Relaxed crystal structures

Si2O(BO3)2 (C2), relaxed in r2SCAN:
{"group": "C2", "cell": {"a": 4.725, "b": 8.162, "c": 7.374, "beta": 102.78}, "sites": [["Si", "4c", 0.0726, 0.9729, 0.2233], ["B", "4c", 0.0977, 0.3093, 0.2974], ["O", "2a", 0, -0.0402, 0], ["O", "4c", 0.1951, 0.1539, 0.2845], ["O", "4c", 0.78, 0.9389, 0.2968], ["O", "4c", 0.3155, 0.8366, 0.306]]}

Si2O(BO3)2 (C2), no spin, relaxed in r2SCAN:
{"group": "C2", "cell": {"a": 7.935, "b": 4.792, "c": 6.772, "beta": 107.76}, "sites": [["Si", "4c", 0.3019, 0.082, 0.6407], ["B", "4c", 0.0708, 0.9348, 0.855], ["O", "2a", 0, 0.037, 0], ["O", "4c", 0.2116, 1.0723, 0.8253], ["O", "4c", -0.0012, 0.7107, 0.7325], ["O", "4c", 0.1837, 0.2763, 0.4528]]}

Si2O(BO3)2 (C2), no spin, relaxed in r2SCAN:
{"group": "C2", "cell": {"a": 7.128, "b": 10.564, "c": 4.717, "beta": 106.79}, "sites": [["Si", "2a", 0, 0, 0], ["Si", "2b", 0, 0.8253, 0.5], ["B", "4c", 0.1662, 0.6535, 0.919], ["O", "2a", 0, 0.6396, 0], ["O", "4c", 0.09, 0.9117, 0.2886], ["O", "4c", 0.1754, 0.7366, 0.7008], ["O", "4c", 0.176, 0.0815, 0.9426]]}
